Relaxed surfaces of Sr2Al7Zn (P4mm)

Miller indices refer to the conventional cell with roughly a = 4.4 Å, c = 11.3 Å. A slab's termination, or an adsorbate's site, needn't be the most stable one. Unless it was free, the lattice is the bulk crystal's, which may come from another functional.

A (112) slab (28 Al, 8 Sr and 4 Zn atoms), relaxed in r2SCAN with the first 20 atoms held:
40
Lattice="6.1632 0 0 0 12.9195 0 0 0 24.7798" pbc="T T F"
Al 3.082 5.893 10.409
Zn 3.082 12.351 10.408
Sr 0 0.564 11.023
Al 1.541 3.793 11.022
Al 4.622 3.793 11.022
Sr 0 7.052 11.038
Al 1.541 10.322 11.06
Al 4.622 10.322 11.06
Al 3.082 1.669 11.622
Al 3.082 8.203 11.663
Al 0 4.423 13.118
Zn 0 10.881 13.117
Al 1.541 2.323 13.731
Al 4.622 2.323 13.731
Sr 3.082 5.582 13.747
Sr 3.082 12.014 13.731
Al 1.541 8.852 13.768
Al 4.622 8.852 13.768
Al 0 0.198 14.331
Al 0 6.733 14.371
Al 0 7.098 7.735
Zn 0 0.647 7.981
Sr 3.082 1.945 8.246
Sr 3.082 8.403 8.2
Al 1.69 5.162 8.283
Al 4.473 5.162 8.283
Al 1.666 11.618 8.39
Al 4.497 11.618 8.39
Al 0 3.157 8.716
Al 0 9.574 8.811
Al 3.082 2.993 16.044
Zn 3.082 9.512 15.96
Al 1.467 7.476 16.437
Al 4.696 7.476 16.437
Al 1.392 0.974 16.456
Al 4.772 0.974 16.456
Sr 0 10.647 16.533
Sr 0 4.196 16.568
Al 3.082 11.929 16.959
Al 3.082 5.492 17.068

A (100) slab (21 Al, 6 Sr and 3 Zn atoms), relaxed in r2SCAN with the first 10 atoms held:
30
Lattice="4.3581 0 0 0 11.3547 0 0 0 26.2952" pbc="T T F"
Sr 0 0.015 12.058
Al 2.179 2.899 12.058
Zn 0 4.372 12.058
Al 0 6.917 12.058
Al 2.179 8.497 12.058
Al 2.179 1.324 14.237
Al 0 2.899 14.237
Sr 2.179 5.66 14.237
Al 0 8.497 14.237
Al 2.179 10.051 14.237
Al 0 6.991 7.543
Sr 0 0.025 7.623
Zn 0 4.41 7.692
Al 2.179 8.488 7.745
Al 2.179 2.912 7.769
Sr 2.179 5.67 9.838
Al 0 8.459 9.829
Al 2.179 10.062 9.845
Al 2.179 1.32 9.856
Al 0 2.902 9.856
Al 2.179 2.846 16.449
Zn 0 4.385 16.442
Sr 0 0.008 16.459
Al 0 6.923 16.454
Al 2.179 8.558 16.475
Al 0 2.828 18.46
Al 0 8.544 18.528
Sr 2.179 5.637 18.632
Al 2.179 1.36 18.741
Al 2.179 10.026 18.762

A (111) slab (28 Al, 8 Sr and 4 Zn atoms), relaxed in r2SCAN with the first 15 atoms held:
40
Lattice="6.1632 0 0 3.0816 11.7654 0 0 0 26.91" pbc="T T F"
Al 3.082 10.622 11.362
Al 4.622 6.183 11.754
Al 7.704 6.183 11.754
Zn 3.082 1.798 12.161
Sr 6.163 3.041 12.498
Al 3.082 4.254 12.827
Al 4.622 11.738 13.262
Al 7.704 11.738 13.262
Al 6.163 7.278 13.648
Sr 3.082 8.551 13.993
Al 6.163 9.815 14.337
Al 1.541 5.376 14.728
Al 4.622 5.376 14.728
Zn 6.163 0.99 15.135
Sr 3.082 2.234 15.472
Al 6.163 8.797 7.875
Sr 3.082 10.12 8.059
Al 6.163 11.399 8.421
Al 4.461 6.976 8.739
Al 7.865 6.977 8.74
Sr 3.082 3.793 9.41
Zn 6.163 2.585 9.461
Al 6.162 5.139 9.611
Al 1.564 0.724 10.29
Al 4.599 0.723 10.291
Al 3.082 8.092 10.729
Sr 6.164 9.37 11.12
Al 6.163 3.426 15.725
Al 4.592 10.952 16.254
Al 7.735 10.952 16.254
Al 3.082 6.42 16.746
Sr 6.163 7.792 17.081
Al 3.081 8.938 17.365
Al 1.355 4.669 17.654
Al 4.807 4.668 17.653
Zn 3.081 0.434 18.207
Sr 6.163 1.685 18.525
Al 3.081 2.987 18.656
Al 4.507 10.415 18.968
Al 7.82 10.416 18.968

A (101) slab (21 Al, 6 Sr and 3 Zn atoms), relaxed in r2SCAN with the first 12 atoms held:
30
Lattice="4.3581 0 0 0 12.1623 0 0 0 27.5945" pbc="T T F"
Sr 2.179 4.503 11.757
Sr 0 10.614 11.769
Al 2.179 1.145 12.802
Al 0 7.152 12.774
Zn 0 2.52 13.33
Al 2.179 8.602 13.33
Al 0 4.896 14.242
Al 2.179 11.056 14.272
Al 0 0.364 14.837
Al 2.179 6.371 14.808
Sr 2.179 2.942 15.826
Sr 0 9.053 15.837
Sr 0 0.208 7.816
Al 2.179 2.653 8.829
Al 0 8.749 8.87
Al 2.179 10.143 9.126
Zn 0 3.972 9.291
Al 0 6.422 9.964
Al 2.179 0.395 10.198
Al 2.179 7.929 10.726
Al 0 1.869 10.805
Al 0 5.636 16.845
Al 2.179 11.739 16.826
Zn 0 1.026 17.402
Al 2.179 7.109 17.602
Al 0 3.4 18.395
Al 2.179 9.6 18.466
Al 2.179 4.791 18.723
Al 0 11.007 18.754
Sr 2.179 1.268 19.727
